Relaxed structures: Fm-3m Cs2GeF6(111) on P-3m1 CaMg2Sb2(0001)

4 cells of Cs2GeF6(111) on 7 of CaMg2Sb2(0001), with [10-1] along [5-4-10]; the film is strained by −1.5% and −1.5% in the plane and +1.3% along its normal. The learned potential PET-MAD placed the film on the substrate, for up to three pairs of terminations. DFT then relaxed up to 6 Å on each side of the interface, with the rest of the substrate held and the rest of the film rigid, and the same atoms of each slab alone.

The interface (21 Ca, 32 Cs, 96 F, 16 Ge, 42 Mg and 42 Sb atoms), relaxed in r2SCAN+rVV10:
249
Lattice="-2.3259 12.0857 0 -9.3036 -8.0572 0 0 0 56" pbc="T T F"
Mg -9.306 -2.681 7.416
Mg -4.655 -2.681 7.416
Mg -6.981 1.347 7.416
Mg -2.329 1.347 7.416
Mg -9.306 5.376 7.416
Mg -4.655 5.376 7.416
Mg -2.329 9.404 7.416
Sb -9.305 -5.368 8.01
Sb -6.979 -1.34 8.01
Sb -2.327 -1.34 8.01
Sb -9.305 2.689 8.01
Sb -4.653 2.689 8.01
Sb -6.979 6.717 8.01
Sb -2.327 6.717 8.01
Ca -9.3 -8.055 9.967
Ca -6.974 -4.027 9.967
Ca -9.3 0.002 9.967
Ca -4.648 0.002 9.967
Ca -6.974 4.031 9.967
Ca -2.322 4.031 9.967
Ca -4.648 8.059 9.967
Sb -9.304 -2.686 11.793
Sb -4.652 -2.686 11.793
Sb -6.978 1.343 11.793
Sb -2.326 1.343 11.793
Sb -9.304 5.371 11.793
Sb -4.652 5.371 11.793
Sb -2.326 9.4 11.793
Mg -9.304 -5.371 12.721
Mg -6.978 -1.343 12.721
Mg -2.326 -1.343 12.721
Mg -9.304 2.686 12.721
Mg -4.652 2.686 12.721
Mg -6.978 6.714 12.721
Mg -2.326 6.714 12.721
Mg -9.304 -2.686 14.699
Mg -4.652 -2.686 14.699
Mg -6.978 1.343 14.699
Mg -2.326 1.343 14.699
Mg -9.304 5.371 14.699
Mg -4.652 5.371 14.699
Mg -2.326 9.4 14.699
Sb -9.304 -5.371 15.626
Sb -6.978 -1.343 15.626
Sb -2.326 -1.343 15.626
Sb -9.304 2.686 15.626
Sb -4.652 2.686 15.626
Sb -6.978 6.714 15.626
Sb -2.326 6.714 15.626
Ca -6.978 -4.029 17.479
Ca -9.304 0 17.479
Ca -4.652 0 17.479
Ca 0 0 17.479
Ca -6.978 4.029 17.479
Ca -2.326 4.029 17.479
Ca -4.652 8.057 17.479
Sb -9.304 -2.686 19.331
Sb -4.652 -2.686 19.331
Sb -6.978 1.343 19.331
Sb -2.326 1.343 19.331
Sb -9.304 5.371 19.331
Sb -4.652 5.371 19.331
Sb -2.326 9.4 19.331
Mg -9.304 -5.371 20.259
Mg -6.978 -1.343 20.259
Mg -2.326 -1.343 20.259
Mg -9.304 2.686 20.259
Mg -4.652 2.686 20.259
Mg -6.978 6.714 20.259
Mg -2.326 6.714 20.259
Mg -9.304 -2.686 22.237
Mg -4.652 -2.686 22.237
Mg -6.978 1.343 22.237
Mg -2.326 1.343 22.237
Mg -9.304 5.371 22.237
Mg -4.652 5.371 22.237
Mg -2.326 9.4 22.237
Sb -9.288 2.695 23.139
Sb -4.668 2.691 23.139
Sb -6.976 6.695 23.14
Sb -9.298 -5.379 23.188
Sb -6.973 -1.338 23.187
Sb -2.326 -1.344 23.155
Sb -2.333 6.712 23.192
Ca -6.89 -4.09 24.974
Ca -9.29 0.103 24.97
Ca -4.628 0.078 24.984
Ca -11.566 3.961 24.985
Ca -2.418 3.968 24.968
Ca -4.741 8.035 24.981
Ca -6.978 4.025 25.089
Sb -2.301 1.316 26.839
Sb -2.349 9.384 26.836
Sb -9.3 -2.69 26.854
Sb -4.647 -2.677 26.851
Sb -6.991 1.454 27.047
Sb -4.74 5.278 27.05
Mg -9.208 -5.39 27.121
Mg -7.007 -1.262 27.126
Sb -9.193 5.315 27.061
Mg -2.386 6.635 27.078
Mg -2.325 -1.355 27.538
Mg -9.451 2.612 27.973
Mg -4.521 2.565 27.975
Mg -6.942 6.847 27.978
F -9.605 2.428 30.098
F -4.312 2.462 30.104
F -6.977 7.037 30.111
Cs -6.968 3.979 30.279
Cs -5.926 -2.1 30.42
Cs -1.103 2.057 30.412
Cs -2.224 7.884 30.386
F -3.734 0.02 30.569
F -5.144 8.741 30.584
F -2.699 11.201 30.581
F -6.206 0.854 30.66
F -10.039 4.86 30.679
F -4.647 6.178 30.673
F -8.315 -3.89 30.824
F -8.795 -1.351 30.825
F -1.451 5.018 30.824
Ge -4.674 1.234 31.477
Ge -10.478 3.338 31.486
Ge -5.735 7.322 31.489
Ge -9.29 -2.76 31.818
F -4.559 -3.708 32.391
F -3.186 1.702 32.379
F -10.814 1.806 32.372
F -5.533 2.504 32.432
F -8.944 3.437 32.437
F -6.416 5.944 32.44
F -9.025 -7.816 32.775
F -5.046 0.002 32.757
F -4.483 7.606 32.771
F -9.78 -4.149 32.885
F -7.841 -2.492 32.885
F -10.246 -1.64 32.883
Cs -2.312 -1.407 32.94
Cs -6.979 -5.474 33.026
Cs -8.087 0.598 33.023
Cs -3.494 4.665 33.023
Cs -9.286 -2.759 35.535
Cs -4.634 1.27 35.535
Cs -10.449 3.284 35.535
Cs -5.797 7.312 35.535
F -8.415 -5.697 35.806
F -6.45 -4.059 35.806
F -3.763 -1.668 35.806
F -7.177 -0.538 35.806
F -1.798 -0.03 35.806
F -9.578 0.346 35.806
F -7.613 1.984 35.806
F -2.525 3.49 35.806
F -4.926 4.375 35.806
F -8.34 5.505 35.806
F -2.961 6.012 35.806
F -3.688 9.533 35.806
Ge -6.959 -5.446 36.855
Ge -2.307 -1.417 36.855
Ge -8.122 0.597 36.855
Ge -3.47 4.626 36.855
F -7.904 -4.312 37.903
F -8.633 -0.788 37.903
F -3.252 -0.283 37.903
F -6.668 0.846 37.904
F -9.067 1.731 37.903
F -3.981 3.241 37.903
F -2.016 4.875 37.904
F -9.796 5.255 37.903
F -4.415 5.76 37.903
F -7.83 6.889 37.904
F -5.144 9.284 37.903
F -3.179 10.918 37.904
Cs -5.797 -2.088 38.174
Cs -1.145 1.941 38.174
Cs -6.96 3.955 38.174
Cs -2.308 7.983 38.174
Cs -6.96 -5.445 40.705
Cs -2.308 -1.416 40.705
Cs -8.123 0.598 40.705
Cs -3.471 4.627 40.705
F -9.938 -4.73 40.975
F -4.851 -3.224 40.975
F -7.252 -2.339 40.975
F -5.287 -0.702 40.975
F -0.199 0.805 40.975
F -11.101 1.312 40.975
F -2.6 1.689 40.975
F -6.014 2.819 40.975
F -8.415 3.704 40.975
F -6.45 5.341 40.975
F -1.362 6.848 40.975
F -3.763 7.732 40.975
Ge -5.796 -2.089 42.024
Ge -1.144 1.94 42.024
Ge -6.959 3.954 42.024
Ge -2.307 7.983 42.024
F -8.993 -5.868 43.074
F -6.307 -3.474 43.073
F -4.342 -1.839 43.074
F -6.741 -0.954 43.073
F -10.156 0.175 43.074
F -1.655 0.555 43.073
F -7.47 2.569 43.073
F -2.089 3.074 43.073
F -5.505 4.203 43.074
F -7.904 5.088 43.073
F -2.818 6.598 43.073
F -3.252 9.117 43.073
Cs -9.286 -2.759 43.343
Cs -4.634 1.269 43.343
Cs -10.448 3.283 43.343
Cs -5.797 7.312 43.343
Cs -5.798 -2.086 45.87
Cs -1.146 1.942 45.87
Cs -6.961 3.956 45.87
Cs -2.309 7.985 45.87
F -8.322 -3.869 46.207
F -8.805 -1.365 46.208
F -3.67 0.16 46.207
F -6.08 0.996 46.207
F -9.485 2.174 46.207
F -4.153 2.664 46.208
F -9.967 4.678 46.208
F -1.429 5.024 46.207
F -4.833 6.203 46.207
F -7.243 7.039 46.207
F -5.316 8.707 46.208
F -2.591 11.067 46.207
Ge -9.287 -2.758 47.265
Ge -4.635 1.271 47.265
Ge -10.45 3.285 47.265
Ge -5.798 7.314 47.265
F -9.094 -7.678 48.286
F -9.773 -4.163 48.282
F -4.442 -3.649 48.286
F -7.828 -2.478 48.284
F -10.257 -1.635 48.286
F -5.121 -0.134 48.282
F -3.176 1.55 48.284
F -10.936 1.88 48.282
F -5.605 2.394 48.286
F -8.991 3.564 48.284
F -6.284 5.909 48.282
F -4.339 7.593 48.284
Cs -6.959 -5.445 48.547
Cs -2.307 -1.416 48.547
Cs -8.122 0.598 48.547
Cs -3.47 4.627 48.547

The strained slab of Fm-3m Cs2GeF6(111) alone (32 Cs, 96 F and 16 Ge atoms), relaxed in r2SCAN+rVV10:
144
Lattice="-2.3259 12.0857 0 -9.3036 -8.0572 0 0 0 32" pbc="T T F"
Cs -5.782 -2.1 6.892
Cs -1.131 1.929 6.892
Cs -6.946 3.943 6.892
Cs -2.294 7.971 6.892
F -8.302 -3.898 7.159
F -8.786 -1.371 7.156
F -3.65 0.131 7.159
F -6.08 0.977 7.157
F -9.465 2.145 7.159
F -4.134 2.658 7.156
F -9.949 4.672 7.156
F -1.429 5.005 7.157
F -4.813 6.173 7.159
F -7.244 7.019 7.157
F -5.297 8.701 7.156
F -2.592 11.048 7.157
Ge -9.273 -2.772 8.176
Ge -4.622 1.256 8.176
Ge -10.436 3.271 8.176
Ge -5.785 7.299 8.176
F -9.073 -7.702 9.233
F -9.757 -4.164 9.233
F -4.422 -3.673 9.233
F -7.827 -2.495 9.233
F -10.236 -1.659 9.233
F -5.106 -0.135 9.233
F -3.175 1.533 9.233
F -10.92 1.879 9.233
F -5.585 2.37 9.233
F -8.99 3.547 9.233
F -6.269 5.908 9.233
F -4.338 7.576 9.233
Cs -6.947 -5.459 9.568
Cs -2.295 -1.431 9.568
Cs -8.11 0.584 9.568
Cs -3.458 4.612 9.568
Cs -9.271 -2.779 12.095
Cs -4.619 1.25 12.095
Cs -10.434 3.264 12.095
Cs -5.782 7.293 12.095
F -8.4 -5.716 12.366
F -6.435 -4.079 12.366
F -3.748 -1.688 12.366
F -7.162 -0.558 12.366
F -1.783 -0.05 12.366
F -9.563 0.327 12.366
F -7.598 1.964 12.366
F -2.51 3.471 12.366
F -4.911 4.355 12.366
F -8.325 5.485 12.366
F -2.946 5.993 12.366
F -3.673 9.514 12.366
Ge -6.944 -5.465 13.415
Ge -2.292 -1.437 13.415
Ge -8.107 0.578 13.415
Ge -3.455 4.606 13.415
F -7.889 -4.331 14.463
F -8.618 -0.808 14.463
F -3.237 -0.303 14.463
F -6.653 0.827 14.464
F -9.052 1.712 14.463
F -3.966 3.221 14.463
F -2.001 4.855 14.464
F -9.781 5.235 14.463
F -4.4 5.74 14.463
F -7.816 6.87 14.464
F -5.129 9.264 14.463
F -3.164 10.898 14.464
Cs -5.782 -2.107 14.734
Cs -1.13 1.921 14.734
Cs -6.945 3.935 14.734
Cs -2.293 7.964 14.734
Cs -6.945 -5.464 17.265
Cs -2.293 -1.436 17.265
Cs -8.108 0.578 17.265
Cs -3.456 4.607 17.265
F -9.924 -4.75 17.535
F -4.836 -3.243 17.535
F -7.237 -2.359 17.535
F -5.272 -0.721 17.535
F -0.184 0.785 17.535
F -11.087 1.293 17.535
F -2.585 1.67 17.535
F -5.999 2.799 17.535
F -8.4 3.684 17.535
F -6.435 5.321 17.535
F -1.347 6.828 17.535
F -3.748 7.712 17.535
Ge -5.781 -2.108 18.584
Ge -1.129 1.92 18.584
Ge -6.944 3.935 18.584
Ge -2.292 7.963 18.584
F -8.979 -5.888 19.634
F -6.292 -3.493 19.633
F -4.327 -1.859 19.634
F -6.726 -0.974 19.633
F -10.141 0.155 19.634
F -1.64 0.535 19.633
F -7.455 2.55 19.633
F -2.075 3.054 19.633
F -5.49 4.184 19.634
F -7.889 5.069 19.633
F -2.803 6.578 19.633
F -3.237 9.097 19.633
Cs -9.271 -2.779 19.904
Cs -4.619 1.25 19.904
Cs -10.434 3.264 19.904
Cs -5.782 7.292 19.904
Cs -5.783 -2.106 22.43
Cs -1.131 1.923 22.43
Cs -6.946 3.937 22.43
Cs -2.295 7.965 22.43
F -8.307 -3.888 22.767
F -8.79 -1.384 22.768
F -3.655 0.14 22.767
F -6.066 0.976 22.767
F -9.47 2.155 22.767
F -4.138 2.644 22.768
F -9.953 4.658 22.768
F -1.414 5.005 22.767
F -4.818 6.183 22.767
F -7.228 7.019 22.767
F -5.301 8.687 22.768
F -2.577 11.048 22.767
Ge -9.272 -2.777 23.826
Ge -4.62 1.251 23.826
Ge -10.435 3.266 23.826
Ge -5.783 7.294 23.826
F -9.079 -7.697 24.846
F -9.758 -4.182 24.842
F -4.428 -3.669 24.846
F -7.813 -2.498 24.844
F -10.242 -1.654 24.846
F -5.106 -0.154 24.842
F -3.161 1.531 24.844
F -10.921 1.861 24.842
F -5.59 2.374 24.846
F -8.976 3.545 24.844
F -6.269 5.889 24.842
F -4.324 7.573 24.844
Cs -6.944 -5.465 25.108
Cs -2.292 -1.436 25.108
Cs -8.107 0.578 25.108
Cs -3.455 4.607 25.108
